Relaxed structures: ZnS0.125Te0.875/Hg0.4375Cd0.4375Mg0.125S0.6875Se0.3125 on InP(001)

Each layer is strained to the substrate's lattice, and an alloy is one quasirandom cell.

Bulk Hg0.4375Cd0.4375Mg0.125S0.6875Se0.3125, strained in its (001) plane (7 Cd, 7 Hg, 2 Mg, 11 S and 5 Se atoms), relaxed in r2SCAN+rVV10:
32
Lattice="8.3226 0 0 0 8.3226 0 0 0 12.0138" pbc="T T T"
Hg 4.126 0.046 0.697
Mg 4.161 4.083 0.846
Hg 0.076 8.318 0.786
Cd 8.311 4.161 0.898
S 2.117 0.007 2.307
S 2.142 4.149 2.254
S 6.166 4.171 2.258
Se 6.237 8.319 2.316
Hg 2.091 2.087 3.795
Hg 6.225 2.156 3.833
Hg 2.11 6.233 3.776
Cd 6.226 6.167 3.819
S 8.322 6.199 5.25
S 0.005 2.114 5.275
S 4.151 2.061 5.329
S 4.177 6.275 5.31
Mg 4.22 0.002 6.641
Cd 4.161 4.173 6.734
Hg 8.257 8.313 6.72
Cd 0.003 4.16 6.774
Se 2.162 0.008 8.17
S 6.134 0.014 8.178
S 2.095 4.174 8.189
S 6.23 4.151 8.206
Cd 6.206 6.255 9.638
Cd 6.16 2.076 9.684
Cd 2.1 6.197 9.702
Hg 2.156 2.145 9.751
Se 8.295 2.12 11.239
Se 8.301 6.197 11.231
S 4.192 2.177 11.309
Se 4.17 6.132 11.308

A superlattice of the two layers (9 Cd, 12 Hg, 3 Mg, 22 S, 6 Se, 20 Te and 24 Zn atoms), relaxed in r2SCAN:
96
Lattice="8.3226 0 0 0 8.3226 0 0 0 36.3702" pbc="T T T"
Zn 4.127 4.188 0.727
Zn 4.012 0.019 0.84
Zn 0.035 4.139 0.785
Zn 0.163 0.029 0.888
S 2.113 0.045 2.287
Te 6.223 0.023 2.27
Te 2.109 4.149 2.343
Te 6.215 4.119 2.285
Zn 2.104 6.432 3.653
Zn 2.222 1.935 3.785
Zn 6.245 6.237 3.777
Zn 6.074 2.055 3.909
S 4.126 2.043 5.27
Te 0.015 2.054 5.268
Te 0.04 6.261 5.276
Te 4.139 6.262 5.29
Zn 4.145 0.154 6.718
Zn 4.141 3.989 6.674
Zn 0.022 4.148 6.829
Zn 8.308 0.001 6.854
Te 2.102 0.016 8.357
Te 6.198 0.018 8.354
Te 2.121 4.128 8.357
Te 6.21 4.141 8.355
Zn 2.103 6.232 9.909
Zn 6.219 6.264 9.946
Zn 2.087 2.072 9.951
Zn 6.248 2.057 9.963
Te 0.021 2.037 11.528
Te 4.152 2.053 11.528
Te 0.021 6.278 11.525
Te 4.14 6.294 11.529
Zn 0.001 4.142 13.04
Zn 4.18 4.177 13.017
Zn 0.157 0.021 13.212
Zn 4.013 0.017 13.185
S 2.111 0.041 14.613
Te 6.219 0.024 14.627
Te 2.106 4.14 14.578
Te 6.23 4.123 14.611
Zn 2.097 6.401 15.935
Zn 2.23 1.953 16.091
Zn 6.234 6.235 16.133
Zn 6.045 2.067 16.265
Te 0.026 2.097 17.557
S 4.094 2.114 17.573
Te 4.102 6.138 17.6
Te 0.06 6.22 17.578
Hg 4.121 0.047 19.185
Mg 4.125 3.915 19.306
Hg 0.072 0.008 19.37
Cd 0.048 4.138 19.462
S 6.145 4.146 20.725
S 2.192 4.126 20.822
S 2.141 0.034 20.874
Se 6.201 0.022 20.858
Cd 6.199 6.15 22.32
Hg 2.137 6.25 22.327
Hg 2.097 2.081 22.401
Hg 6.223 2.176 22.394
S 8.309 6.201 23.77
S 4.169 2.068 23.927
S 8.318 2.123 23.853
S 4.194 6.281 23.885
Mg 4.234 0.005 25.237
Cd 0.005 4.186 25.342
Cd 4.162 4.187 25.33
Hg 8.268 8.299 25.291
Se 2.167 0.01 26.768
S 6.146 0.02 26.77
S 2.089 4.183 26.785
S 6.238 4.164 26.797
Cd 6.202 6.263 28.24
Cd 6.157 2.088 28.281
Cd 2.103 6.198 28.32
Hg 2.15 2.155 28.367
Se 8.292 6.197 29.845
Se 8.282 2.132 29.856
S 4.199 2.196 29.936
Se 4.179 6.125 29.933
Hg 4.137 0.051 31.328
Hg 0.066 8.32 31.412
Mg 4.194 4.091 31.522
Cd 8.264 4.169 31.546
S 2.111 0.005 32.923
S 2.128 4.165 32.863
S 6.171 4.177 33.005
Se 6.24 8.308 32.974
Hg 2.082 2.102 34.389
Hg 2.071 6.231 34.405
Hg 6.245 2.096 34.554
Cd 6.252 6.212 34.567
S 0.065 2.066 35.983
S 4.103 2.079 35.981
S 0.048 6.256 36.016
S 4.117 6.281 35.975
